Relaxed structures: Pm-3m Ca3PN(110) on I-42d CuAlS2(101)

3 cells of Ca3PN(110) on 3 of CuAlS2(101), with [1-10] along [11-1]; the film is strained by +2.4% and −3.4% in the plane and +0.8% along its normal. The learned potential PET-MAD placed the film on the substrate, for up to three pairs of terminations. DFT then relaxed up to 6 Å on each side of the interface, with the rest of the substrate held and the rest of the film rigid, and the same atoms of each slab alone.

The interface (24 Al, 63 Ca, 24 Cu, 21 N, 21 P and 48 S atoms), relaxed in r2SCAN+rVV10:
201
Lattice="-2.6386 5.8518 0 -13.193 -5.8518 0 0 0 56" pbc="T T F"
S -11.865 -4.226 7.301
S -9.227 1.626 7.301
S -3.95 1.626 7.301
S -11.886 -0.674 8.233
S -6.609 -0.674 8.233
S -3.97 5.178 8.233
Al -10.968 -2.648 8.459
Al -8.329 3.203 8.459
Al -3.052 3.203 8.459
Al -13.182 -4.879 8.939
Al -10.543 0.973 8.939
Al -5.266 0.973 8.939
S -14.42 -3.061 9.642
S -9.143 -3.061 9.642
S -6.504 2.791 9.642
Cu -13.037 -1.278 10.101
Cu -7.759 -1.278 10.101
Cu -5.121 4.574 10.101
S -14.541 0.417 10.755
S -9.264 0.417 10.755
S -3.987 0.417 10.755
Cu -10.596 -3.644 11.305
Cu -7.958 2.208 11.305
Cu -2.68 2.208 11.305
S -11.861 -1.848 11.982
S -6.584 -1.848 11.982
S -3.945 4.004 11.982
Al -10.554 -0.097 12.529
Al -5.277 -0.097 12.529
Al -2.639 5.755 12.529
S -11.839 1.663 13.118
S -6.562 1.664 13.118
S -1.285 1.664 13.118
Al -13.193 -2.428 13.707
Al -7.916 -2.428 13.707
Al -5.277 3.424 13.707
S -14.512 -0.683 14.265
S -9.235 -0.683 14.265
S -3.958 -0.683 14.265
Cu -13.193 1.093 14.885
Cu -7.916 1.093 14.885
Cu -2.639 1.093 14.885
S -11.908 -2.999 15.473
S -9.27 2.853 15.473
S -3.993 2.853 15.473
Cu -10.554 -1.238 16.062
Cu -5.277 -1.238 16.062
Cu -2.639 4.614 16.062
S -11.874 0.538 16.682
S -6.596 0.538 16.682
S -1.319 0.538 16.682
Al -13.193 -3.569 17.24
Al -10.554 2.283 17.24
Al -5.277 2.283 17.24
S -14.477 -1.809 17.828
S -9.2 -1.809 17.828
S -6.562 4.043 17.828
Al -13.193 -0.048 18.417
Al -7.916 -0.048 18.417
Al -2.639 -0.048 18.417
S -11.874 -4.156 18.975
S -9.235 1.696 18.975
S -3.958 1.696 18.975
Cu -10.554 -2.38 19.595
Cu -7.916 3.472 19.595
Cu -2.639 3.472 19.595
S -11.89 -0.597 20.164
S -6.607 -0.613 20.17
S -3.961 5.255 20.199
Cu -13.174 -4.673 20.809
Cu -10.508 1.122 20.812
Cu -5.244 1.119 20.813
S -9.209 -2.933 21.346
S -6.562 2.92 21.344
S -14.455 -2.825 21.353
Al -7.924 -1.174 21.925
Al -5.234 4.618 21.95
Al -13.156 -1.057 21.971
S -3.784 0.593 22.519
S -11.793 -5.145 22.576
S -9.218 0.517 22.591
Al -7.869 2.233 23.079
Al -2.442 2.332 23.105
Al -10.5 -3.307 23.156
S -6.558 -1.84 23.63
S -11.84 -1.532 23.694
Cu -5.59 0.164 23.68
S -3.947 3.962 23.786
Cu -0.165 0.015 24.031
S -6.724 1.657 24.868
S -1.345 1.75 24.913
S -9.477 -3.661 25.048
Cu -11.399 0.04 25.433
Cu -4.765 4.52 25.827
Cu -2.344 3.817 25.887
Ca -8.048 -0.993 25.971
Ca -12.147 -3.013 26.111
Ca -4.015 1.248 26.265
Cu -9.915 1.545 26.724
Ca -7.47 3.564 26.876
N -3.014 -0.64 27.298
N -7.137 -2.548 27.463
P -10.591 -0.536 27.497
Ca -0.707 0.403 27.704
N -11.746 -4.455 27.77
Ca -9.546 -3.452 27.944
P -2.163 3.209 27.983
P -6.259 1.228 28.143
Ca -13.443 -0.553 28.705
Ca -4.892 3.581 29.126
Ca -7.455 -1.061 29.314
Ca -8.944 1.856 29.28
Ca -3.729 0.544 29.411
Ca -12.287 -3.559 29.737
N -12.955 -1.606 30.827
Ca -10.741 -0.602 30.825
N -8.542 0.336 30.921
N -4.184 2.288 30.926
Ca -2.05 3.364 30.914
P -9.427 -3.508 30.995
P -0.835 0.319 31.028
P -5.047 -1.633 31.122
Ca -6.372 1.394 31.141
Ca -12.308 -3.044 32.613
Ca -7.91 -1.093 32.613
Ca -13.627 -0.118 32.613
Ca -3.513 0.857 32.613
Ca -9.23 1.833 32.613
Ca -4.832 3.783 32.613
N -11.649 -4.507 34.287
Ca -9.45 -3.531 34.287
N -7.251 -2.556 34.287
Ca -5.052 -1.581 34.287
P -10.769 -0.606 34.287
N -2.853 -0.606 34.287
Ca -0.654 0.37 34.287
P -6.371 1.345 34.287
P -1.974 3.296 34.287
Ca -12.308 -3.044 35.962
Ca -7.91 -1.093 35.962
Ca -13.627 -0.118 35.962
Ca -3.513 0.857 35.962
Ca -9.23 1.833 35.962
Ca -4.832 3.783 35.962
P -9.45 -3.531 37.637
N -12.968 -1.581 37.637
P -5.052 -1.581 37.637
Ca -10.769 -0.606 37.637
N -8.57 0.37 37.637
P -0.654 0.37 37.637
Ca -6.371 1.345 37.637
N -4.173 2.32 37.637
Ca -1.974 3.296 37.637
Ca -12.308 -3.044 39.312
Ca -7.91 -1.093 39.312
Ca -13.627 -0.118 39.312
Ca -3.513 0.857 39.312
Ca -9.23 1.833 39.312
Ca -4.832 3.783 39.312
N -11.649 -4.507 40.986
Ca -9.45 -3.531 40.986
N -7.251 -2.556 40.986
Ca -5.052 -1.581 40.986
P -10.769 -0.606 40.986
N -2.853 -0.606 40.986
Ca -0.654 0.37 40.986
P -6.371 1.345 40.986
P -1.974 3.296 40.986
Ca -12.308 -3.044 42.661
Ca -7.91 -1.093 42.661
Ca -13.627 -0.118 42.661
Ca -3.513 0.857 42.661
Ca -9.23 1.833 42.661
Ca -4.832 3.783 42.661
P -9.442 -3.56 44.218
P -5.045 -1.609 44.218
P -0.647 0.342 44.218
N -12.96 -1.598 44.349
Ca -10.782 -0.571 44.337
N -8.563 0.352 44.349
Ca -6.384 1.38 44.337
N -4.165 2.303 44.349
Ca -1.986 3.331 44.337
Ca -12.17 -3.351 45.686
Ca -7.772 -1.4 45.686
Ca -3.375 0.551 45.686
Ca -13.501 -0.385 46.288
Ca -9.104 1.566 46.288
Ca -4.706 3.517 46.288
P -10.692 -0.772 47.438
P -6.294 1.178 47.438
P -1.897 3.129 47.438
N -11.685 -4.431 47.673
Ca -9.367 -3.712 47.676
N -7.288 -2.481 47.673
Ca -4.969 -1.762 47.676
N -2.89 -0.53 47.673
Ca -0.571 0.189 47.676
Ca -12.469 -2.68 48.772
Ca -8.071 -0.729 48.772
Ca -3.674 1.222 48.772

The strained slab of Pm-3m Ca3PN(110) alone (63 Ca, 21 N and 21 P atoms), relaxed in r2SCAN+rVV10:
105
Lattice="-2.6386 5.8518 0 -13.193 -5.8518 0 0 0 35.84" pbc="T T F"
Ca -12.493 -2.622 6.781
Ca -8.095 -0.67 6.782
Ca -3.696 1.28 6.782
N -11.704 -4.383 7.869
Ca -9.385 -3.671 7.9
N -7.307 -2.433 7.868
Ca -4.988 -1.722 7.9
N -2.91 -0.483 7.87
Ca -0.593 0.235 7.909
P -10.708 -0.732 8.092
P -6.31 1.219 8.092
P -1.912 3.17 8.091
Ca -13.512 -0.363 9.261
Ca -9.116 1.588 9.262
Ca -4.715 3.538 9.26
Ca -12.178 -3.32 9.864
Ca -7.784 -1.372 9.864
Ca -3.392 0.575 9.865
N -12.97 -1.573 11.192
Ca -10.795 -0.542 11.219
N -8.573 0.378 11.192
Ca -6.398 1.409 11.218
N -4.176 2.328 11.191
Ca -1.998 3.356 11.215
P -9.448 -3.54 11.298
P -5.054 -1.591 11.299
P -0.654 0.361 11.296
Ca -12.32 -3.013 12.897
Ca -7.922 -1.062 12.897
Ca -13.639 -0.087 12.897
Ca -3.525 0.888 12.897
Ca -9.242 1.864 12.897
Ca -4.844 3.814 12.897
N -11.66 -4.476 14.572
Ca -9.461 -3.501 14.572
N -7.263 -2.525 14.572
Ca -5.064 -1.55 14.572
P -10.781 -0.575 14.572
N -2.865 -0.575 14.572
Ca -0.666 0.401 14.572
P -6.383 1.376 14.572
P -1.986 3.327 14.572
Ca -12.32 -3.013 16.247
Ca -7.922 -1.062 16.247
Ca -13.639 -0.087 16.247
Ca -3.525 0.888 16.247
Ca -9.242 1.864 16.247
Ca -4.844 3.814 16.247
P -9.461 -3.501 17.922
N -12.98 -1.55 17.922
P -5.064 -1.55 17.922
Ca -10.781 -0.575 17.922
N -8.582 0.401 17.922
P -0.666 0.401 17.922
Ca -6.383 1.376 17.922
N -4.184 2.351 17.922
Ca -1.986 3.327 17.922
Ca -12.32 -3.013 19.596
Ca -7.922 -1.062 19.596
Ca -13.639 -0.087 19.596
Ca -3.525 0.888 19.596
Ca -9.242 1.864 19.596
Ca -4.844 3.814 19.596
N -11.66 -4.476 21.271
Ca -9.461 -3.501 21.271
N -7.263 -2.525 21.271
Ca -5.064 -1.55 21.271
P -10.781 -0.575 21.271
N -2.865 -0.575 21.271
Ca -0.666 0.401 21.271
P -6.383 1.376 21.271
P -1.986 3.327 21.271
Ca -12.32 -3.013 22.946
Ca -7.922 -1.062 22.946
Ca -13.639 -0.087 22.946
Ca -3.525 0.888 22.946
Ca -9.242 1.864 22.946
Ca -4.844 3.814 22.946
P -9.454 -3.529 24.503
P -5.056 -1.578 24.503
P -0.659 0.372 24.503
N -12.972 -1.567 24.634
Ca -10.794 -0.54 24.622
N -8.575 0.383 24.634
Ca -6.396 1.411 24.622
N -4.177 2.334 24.634
Ca -1.998 3.362 24.622
Ca -12.182 -3.32 25.97
Ca -7.784 -1.369 25.97
Ca -3.386 0.582 25.97
Ca -13.513 -0.354 26.573
Ca -9.116 1.597 26.573
Ca -4.718 3.547 26.573
P -10.704 -0.742 27.723
P -6.306 1.209 27.723
P -1.908 3.16 27.723
N -11.697 -4.401 27.957
Ca -9.379 -3.681 27.961
N -7.3 -2.45 27.957
Ca -4.981 -1.731 27.961
N -2.902 -0.499 27.957
Ca -0.583 0.22 27.961
Ca -12.481 -2.649 29.057
Ca -8.083 -0.698 29.057
Ca -3.686 1.252 29.057

The interface (24 Al, 63 Ca, 24 Cu, 21 N, 21 P and 48 S atoms), relaxed in r2SCAN+rVV10:
201
Lattice="-2.6386 5.8518 0 -13.193 -5.8518 0 0 0 56" pbc="T T F"
S -14.845 -1.872 7.228
S -9.568 -1.872 7.228
S -4.291 -1.872 7.228
Cu -13.29 -3.168 7.837
Cu -8.013 -3.168 7.837
Cu -5.374 2.683 7.837
Cu -13.519 -0.597 8.466
Cu -8.242 -0.597 8.466
Cu -2.965 -0.597 8.466
S -11.763 -4.327 8.767
S -9.125 1.525 8.767
S -3.848 1.525 8.767
Al -10.469 -2.465 9.17
Al -7.831 3.387 9.17
Al -2.554 3.387 9.17
S -11.804 -0.74 9.884
S -6.527 -0.74 9.884
S -3.888 5.112 9.884
Al -13.202 -4.789 10.465
Al -10.564 1.062 10.465
Al -5.286 1.062 10.465
S -9.246 -3.051 11.023
S -6.608 2.801 11.023
S -1.331 2.801 11.023
Cu -13.194 -1.281 11.627
Cu -7.917 -1.281 11.627
Cu -5.279 4.571 11.627
S -14.547 0.474 12.222
S -9.27 0.474 12.222
S -3.993 0.474 12.222
Cu -10.554 -3.618 12.81
Cu -7.916 2.234 12.81
Cu -2.639 2.234 12.81
S -11.874 -1.842 13.43
S -6.596 -1.842 13.43
S -3.958 4.01 13.43
Al -10.554 -0.097 13.988
Al -5.277 -0.097 13.988
Al -2.639 5.755 13.988
S -11.839 1.663 14.577
S -6.562 1.664 14.577
S -1.285 1.664 14.577
Al -13.193 -2.428 15.166
Al -7.916 -2.428 15.166
Al -5.277 3.424 15.166
S -14.512 -0.683 15.723
S -9.235 -0.683 15.723
S -3.958 -0.683 15.723
Cu -13.193 1.093 16.343
Cu -7.916 1.093 16.343
Cu -2.639 1.093 16.343
S -11.908 -2.999 16.932
S -9.27 2.853 16.932
S -3.993 2.853 16.932
Cu -10.554 -1.238 17.521
Cu -5.277 -1.238 17.521
Cu -2.639 4.614 17.521
S -11.874 0.538 18.141
S -6.596 0.538 18.141
S -1.319 0.538 18.141
Al -13.193 -3.569 18.698
Al -10.554 2.283 18.698
Al -5.277 2.283 18.698
S -14.477 -1.809 19.287
S -9.2 -1.809 19.287
S -6.562 4.043 19.287
Al -13.204 -0.056 19.844
Al -7.885 -0.052 19.879
Al -2.656 -0.026 19.874
S -9.181 1.702 20.402
S -3.932 1.763 20.416
S -11.91 -4.187 20.487
Cu -10.492 -2.435 21.084
Cu -7.79 3.397 21.157
Cu -2.597 3.512 21.173
S -11.925 -0.666 21.584
S -6.5 -0.594 21.553
S -1.391 -0.57 21.64
Cu -5.424 1.362 22.115
Cu -10.384 0.919 22.172
Cu -13.284 -4.616 22.398
S -8.946 -3.049 22.694
S -6.7 2.947 23.121
S -1.461 2.936 23.134
Al -7.713 -1.222 23.318
Al -11.024 -3.308 23.381
Al -13.248 -1.186 23.36
Al -2.824 -1.006 23.378
S -4.023 0.861 23.859
S -9.146 0.349 23.969
S -14.381 0.598 24.129
S -11.727 -1.842 24.861
Al -3.104 2.67 25.011
S -4.03 4.7 25.016
S -6.58 -1.943 25.115
Al -7.96 1.973 25.051
Ca -13.272 -3.754 26.304
Ca -4.81 0.028 26.339
Ca -9.231 -1.555 26.398
P -7.568 0.942 27.166
Ca -12.957 1.047 27.278
P -2.857 2.266 27.292
Ca -1.693 -0.443 27.731
N -12.636 -5.276 27.76
N -8.533 -3.252 27.764
N -4.038 -1.331 27.895
Ca -6.299 -2.341 27.967
P -11.789 -1.534 28.111
Ca -5.731 2.571 28.703
Ca -14.564 -1.332 28.865
Ca -10.209 0.795 28.975
Ca -12.928 -4.048 29.658
Ca -9.386 -2.354 29.661
Ca -4.319 -0.399 29.873
N -5.274 1.551 30.843
N -14.113 -2.344 30.94
N -9.677 -0.346 30.943
Ca -7.52 0.634 31.05
P -6.244 -2.308 31.141
Ca -12.021 -1.132 31.09
Ca -3.102 2.621 31.084
P -1.712 -0.345 31.161
P -10.598 -4.265 31.393
Ca -13.455 -3.74 32.69
Ca -9.057 -1.789 32.69
Ca -14.774 -0.814 32.69
Ca -4.66 0.161 32.69
Ca -10.377 1.137 32.69
Ca -5.979 3.087 32.69
N -12.795 -5.203 34.364
Ca -10.597 -4.227 34.364
N -8.398 -3.252 34.364
Ca -6.199 -2.277 34.364
P -11.916 -1.301 34.364
N -4 -1.302 34.364
Ca -1.801 -0.326 34.364
P -7.518 0.649 34.364
P -3.121 2.6 34.364
Ca -13.455 -3.74 36.039
Ca -9.057 -1.789 36.039
Ca -14.774 -0.814 36.039
Ca -4.66 0.161 36.039
Ca -10.377 1.137 36.039
Ca -5.979 3.087 36.039
P -10.597 -4.227 37.714
N -14.115 -2.277 37.714
P -6.199 -2.277 37.714
Ca -11.916 -1.301 37.714
N -9.717 -0.326 37.714
P -1.801 -0.326 37.714
Ca -7.518 0.649 37.714
N -5.319 1.624 37.714
Ca -3.121 2.6 37.714
Ca -13.455 -3.74 39.389
Ca -9.057 -1.789 39.389
Ca -14.774 -0.814 39.389
Ca -4.66 0.161 39.389
Ca -10.377 1.137 39.389
Ca -5.979 3.087 39.389
N -12.795 -5.203 41.063
Ca -10.597 -4.227 41.063
N -8.398 -3.252 41.063
Ca -6.199 -2.277 41.063
P -11.916 -1.301 41.063
N -4 -1.302 41.063
Ca -1.801 -0.326 41.063
P -7.518 0.649 41.063
P -3.121 2.6 41.063
Ca -13.455 -3.74 42.738
Ca -9.057 -1.789 42.738
Ca -14.774 -0.814 42.738
Ca -4.66 0.161 42.738
Ca -10.377 1.137 42.738
Ca -5.979 3.087 42.738
P -10.589 -4.256 44.295
P -6.191 -2.305 44.295
P -1.794 -0.354 44.295
N -14.107 -2.294 44.426
Ca -11.929 -1.267 44.414
N -9.71 -0.344 44.426
Ca -7.531 0.684 44.414
N -5.312 1.607 44.426
Ca -3.133 2.635 44.414
Ca -13.317 -4.047 45.763
Ca -8.919 -2.096 45.763
Ca -4.521 -0.145 45.763
Ca -14.648 -1.081 46.365
Ca -10.251 0.87 46.365
Ca -5.853 2.821 46.365
P -11.839 -1.469 47.515
P -7.441 0.482 47.515
P -3.043 2.433 47.515
N -12.832 -5.127 47.75
N -8.434 -3.177 47.75
N -4.037 -1.226 47.75
Ca -10.514 -4.408 47.754
Ca -6.116 -2.458 47.754
Ca -1.718 -0.507 47.754
Ca -13.616 -3.376 48.85
Ca -9.218 -1.425 48.85
Ca -4.821 0.526 48.85
